Crystal record: Sr2MgSn3 (Cm)

Sr2MgSn3 was modelled from Sr2MgIn3 (Cm; itself a constructed crystal) by replacing In by Al, then replacing Al by Sn.

How was it computed?
The geometry is from r2SCAN (our DFT code, 500 eV cutoff) under symmetry constraints. Values from PBEsol (our DFT code), the machine-learned potential PET-OMat-S and vdW-DF3-opt1 (Quantum ESPRESSO) follow a separate relaxation.

Computing times, on virtual CPUs of a shared AMD EPYC server
Method | k-points | One run
r2SCAN (our DFT code) | 10×10×7 | 4 min on 1 CPU
PBEsol (our DFT code) | 10×10×7 | 2.2 min on 1 CPU
vdW-DF3-opt1 (Quantum ESPRESSO) | 10×10×7 | not given
r2SCAN+SOC (our DFT code) | 10×10×7 | 3.7 min on 6 CPUs
HSE06 (our DFT code) | 10×10×7 | 59 s on 16 CPUs
PET-OMat-S | n/a | under 1 s on 1 CPU
One run is the wall time to compute the 6-atom cell from scratch, at fixed geometry with those k-points, plus any analysis of its bands, orbitals and charges, which differs between methods.

vdW-DF3-opt1 is a nonlocal van der Waals functional of the third generation, whose exchange and kernel were fitted together to molecular dimers. The density of states is a broadened average over interpolated bands, and can be 20% or more from the value at the Fermi level itself.

What does the calculation predict?
Formation energy (eV/atom): r2SCAN gives −0.557, PBEsol gives −0.548, PET-OMat-S gives −0.502, vdW-DF3-opt1 gives −0.574
Volume per atom (Å³): r2SCAN gives 30.62, PBEsol gives 29.44, PET-OMat-S gives 30.77, vdW-DF3-opt1 gives 29.34
Bulk modulus (GPa): r2SCAN gives 37, PBEsol gives 38, PET-OMat-S gives 34
Density of states at E_F (states/eV per atom): r2SCAN gives 0.20, PBEsol gives 0.29, vdW-DF3-opt1 gives 0.26
Shear modulus (GPa): r2SCAN gives 17, PBEsol gives 18, PET-OMat-S gives 16
Debye temperature from elasticity (K): r2SCAN gives 195, PBEsol gives 200, PET-OMat-S gives 187
Highest phonon at Γ (cm⁻¹): PBEsol gives 234, PET-OMat-S gives 229

It has no band gap in r2SCAN. It has none in HSE06 either.

What is known of its stability?
At 0 K, PBEsol finds no imaginary vibration at the zone centre.

Where are the atoms?
The crystal is monoclinic (Cm). Its primitive cell in extended XYZ format, in Å:
6
Lattice="5.9311 -2.4139 0.4142 5.9311 2.4139 0.4142 -5.1367 0 6.0567" pbc="T T T"
Mg 3.368 0 5.233
Sr 0.034 0 0.124
Sr 8.648 0 3.11
Sn 5.278 0 2.953
Sn 0.391 0 4.098
Sn -1.778 0 6.175